Relaxed structures: LaMnSbO6

In LaMnSbO6, every Sb atom was replaced by As, Nb or Bi. Each began in the structure of LaMnSbO6, and the atoms and the lattice relaxed within its symmetry.

LaMnSbO6 (P312), spin-polarized, relaxed in MS0 (VASP):
{"group": "P312", "cell": {"a": 5.133, "c": 5.206}, "sites": [["La", "1a", 0, 0, 0], ["Mn", "1d", "1/3", "2/3", 0.5], ["O", "6l", 0.0128, 0.3794, 0.2922], ["Sb", "1f", "2/3", "1/3", 0.5]]}

LaMnSbO6 (P312), spin-polarized, relaxed in B1WC (VASP):
{"group": "P312", "cell": {"a": 5.095, "c": 5.178}, "sites": [["La", "1a", 0, 0, 0], ["Mn", "1d", "1/3", "2/3", 0.5], ["O", "6l", 0.0129, 0.3794, 0.292], ["Sb", "1f", "2/3", "1/3", 0.5]]}

LaMnSbO6 (P312), spin-polarized, relaxed in LDA (CP2K):
{"group": "P312", "cell": {"a": 5.105, "c": 5.151}, "sites": [["La", "1a", 0, 0, 0], ["Mn", "1d", "1/3", "2/3", 0.5], ["O", "6l", 0.0173, 0.3817, 0.2899], ["Sb", "1f", "2/3", "1/3", 0.5]]}

LaMnAsO6 (P312), spin-polarized, relaxed in PBEsol (our DFT code):
{"group": "P312", "cell": {"a": 4.932, "c": 5.179}, "sites": [["As", "1f", "2/3", "1/3", 0.5], ["La", "1a", 0, 0, 0], ["Mn", "1d", "1/3", "2/3", 0.5], ["O", "6l", 0.3815, 0.0066, 0.2985]]}

LaMnAsO6 (P312), spin-polarized, relaxed in r2SCAN (our DFT code):
{"group": "P312", "cell": {"a": 4.936, "c": 5.219}, "sites": [["As", "1f", "2/3", "1/3", 0.5], ["La", "1a", 0, 0, 0], ["Mn", "1d", "1/3", "2/3", 0.5], ["O", "6l", 0.3834, 0.0088, 0.3006]]}

LaMnAsO6 (P312), spin-polarized, relaxed in r2SCAN+rVV10 (our DFT code):
{"group": "P312", "cell": {"a": 4.925, "c": 5.198}, "sites": [["As", "1f", "2/3", "1/3", 0.5], ["La", "1a", 0, 0, 0], ["Mn", "1d", "1/3", "2/3", 0.5], ["O", "6l", 0.3835, 0.0087, 0.2998]]}

LaMnAsO6 (P312), spin-polarized, relaxed in MS0 (VASP):
{"group": "P312", "cell": {"a": 4.953, "c": 5.199}, "sites": [["As", "1f", "2/3", "1/3", 0.5], ["La", "1a", 0, 0, 0], ["Mn", "1d", "1/3", "2/3", 0.5], ["O", "6l", 0.3816, 0.0066, 0.2993]]}

LaMnNbO6 (P312), spin-polarized, relaxed in PBEsol (our DFT code):
{"group": "P312", "cell": {"a": 5.099, "c": 5.159}, "sites": [["La", "1a", 0, 0, 0], ["Mn", "1d", "1/3", "2/3", 0.5], ["Nb", "1f", "2/3", "1/3", 0.5], ["O", "6l", 0.0128, 0.38, 0.2908]]}

LaMnNbO6 (P312), spin-polarized, relaxed in r2SCAN (our DFT code):
{"group": "P312", "cell": {"a": 5.126, "c": 5.192}, "sites": [["La", "1a", 0, 0, 0], ["Mn", "1d", "1/3", "2/3", 0.5], ["Nb", "1f", "2/3", "1/3", 0.5], ["O", "6l", 0.0122, 0.3811, 0.292]]}

LaMnNbO6 (P312), spin-polarized, relaxed in r2SCAN+rVV10 (our DFT code):
{"group": "P312", "cell": {"a": 5.116, "c": 5.164}, "sites": [["La", "1a", 0, 0, 0], ["Mn", "1d", "1/3", "2/3", 0.5], ["Nb", "1f", "2/3", "1/3", 0.5], ["O", "6l", 0.0124, 0.3816, 0.2908]]}

LaMnNbO6 (P312), spin-polarized, relaxed in MS0 (VASP):
{"group": "P312", "cell": {"a": 5.127, "c": 5.173}, "sites": [["La", "1a", 0, 0, 0], ["Mn", "1d", "1/3", "2/3", 0.5], ["Nb", "1f", "2/3", "1/3", 0.5], ["O", "6l", 0.0121, 0.3804, 0.292]]}

LaMnBiO6 (P312), spin-polarized, not the ground state, relaxed in PBEsol (our DFT code):
{"group": "P312", "cell": {"a": 5.256, "c": 5.157}, "sites": [["Bi", "1f", "2/3", "1/3", 0.5], ["La", "1a", 0, 0, 0], ["Mn", "1d", "1/3", "2/3", 0.5], ["O", "6l", 0.0311, 0.3834, 0.2855]]}

LaMnBiO6 (P312), spin-polarized, not the ground state, relaxed in r2SCAN (our DFT code):
{"group": "P312", "cell": {"a": 5.261, "c": 5.207}, "sites": [["Bi", "1f", "2/3", "1/3", 0.5], ["La", "1a", 0, 0, 0], ["Mn", "1d", "1/3", "2/3", 0.5], ["O", "6l", 0.028, 0.3833, 0.2875]]}

LaMnBiO6 (P312), spin-polarized, not the ground state, relaxed in PBEsol+U (VASP):
{"group": "P312", "cell": {"a": 5.279, "c": 5.173}, "sites": [["Bi", "1f", "2/3", "1/3", 0.5], ["La", "1a", 0, 0, 0], ["Mn", "1d", "1/3", "2/3", 0.5], ["O", "6l", 0.0288, 0.3811, 0.2833]]}

LaMnBiO6 (P312), spin-polarized, not the ground state, relaxed in r2SCAN+rVV10 (our DFT code):
{"group": "P312", "cell": {"a": 5.25, "c": 5.177}, "sites": [["Bi", "1f", "2/3", "1/3", 0.5], ["La", "1a", 0, 0, 0], ["Mn", "1d", "1/3", "2/3", 0.5], ["O", "6l", 0.0281, 0.3837, 0.2864]]}

LaMnBiO6 (P312), spin-polarized, not the ground state, relaxed in MS0 (VASP):
{"group": "P312", "cell": {"a": 5.275, "c": 5.189}, "sites": [["Bi", "1f", "2/3", "1/3", 0.5], ["La", "1a", 0, 0, 0], ["Mn", "1d", "1/3", "2/3", 0.5], ["O", "6l", 0.0304, 0.3831, 0.2867]]}

LaMnBiO6 (P312), spin-polarized, not the ground state, relaxed in B1WC (VASP):
{"group": "P312", "cell": {"a": 5.222, "c": 5.159}, "sites": [["Bi", "1f", "2/3", "1/3", 0.5], ["La", "1a", 0, 0, 0], ["Mn", "1d", "1/3", "2/3", 0.5], ["O", "6l", 0.028, 0.3826, 0.2872]]}

LaMnBiO6 (P312), spin-polarized, not the ground state, relaxed in LDA (CP2K):
{"group": "P312", "cell": {"a": 5.237, "c": 5.117}, "sites": [["Bi", "1f", "2/3", "1/3", 0.5], ["La", "1a", 0, 0, 0], ["Mn", "1d", "1/3", "2/3", 0.5], ["O", "6l", 0.0338, 0.3853, 0.2848]]}

LaMnAsO6 (P312), held on the lattice of LaMnSbO6, spin-polarized, relaxed in HSE06 (our DFT code):
{"group": "P312", "cell": {"a": 5.111, "c": 5.216}, "sites": [["As", "1f", "2/3", "1/3", 0.5], ["La", "1a", 0, 0, 0], ["Mn", "1d", "1/3", "2/3", 0.5], ["O", "6l", 0.3863, 0.0106, 0.3038]]}

LaMnAsO6 (P312), held on the lattice of LaMnSbO6, spin-polarized, relaxed in PBEsol (our DFT code):
{"group": "P312", "cell": {"a": 5.119, "c": 5.183}, "sites": [["As", "1f", "2/3", "1/3", 0.5], ["La", "1a", 0, 0, 0], ["Mn", "1d", "1/3", "2/3", 0.5], ["O", "6l", 0.3835, 0.0074, 0.3008]]}

LaMnAsO6 (P312), held on the lattice of LaMnSbO6, spin-polarized, relaxed in r2SCAN (our DFT code):
{"group": "P312", "cell": {"a": 5.124, "c": 5.225}, "sites": [["As", "1f", "2/3", "1/3", 0.5], ["La", "1a", 0, 0, 0], ["Mn", "1d", "1/3", "2/3", 0.5], ["O", "6l", 0.3861, 0.0102, 0.3026]]}

LaMnAsO6 (P312), held on the lattice of LaMnSbO6, spin-polarized, relaxed in r2SCAN+rVV10 (our DFT code):
{"group": "P312", "cell": {"a": 5.114, "c": 5.199}, "sites": [["As", "1f", "2/3", "1/3", 0.5], ["La", "1a", 0, 0, 0], ["Mn", "1d", "1/3", "2/3", 0.5], ["O", "6l", 0.3861, 0.01, 0.3016]]}

LaMnAsO6 (P312), held on the lattice of LaMnSbO6, spin-polarized, relaxed in MS0 (VASP):
{"group": "P312", "cell": {"a": 5.133, "c": 5.206}, "sites": [["As", "1f", "2/3", "1/3", 0.5], ["La", "1a", 0, 0, 0], ["Mn", "1d", "1/3", "2/3", 0.5], ["O", "6l", 0.3838, 0.0071, 0.3014]]}
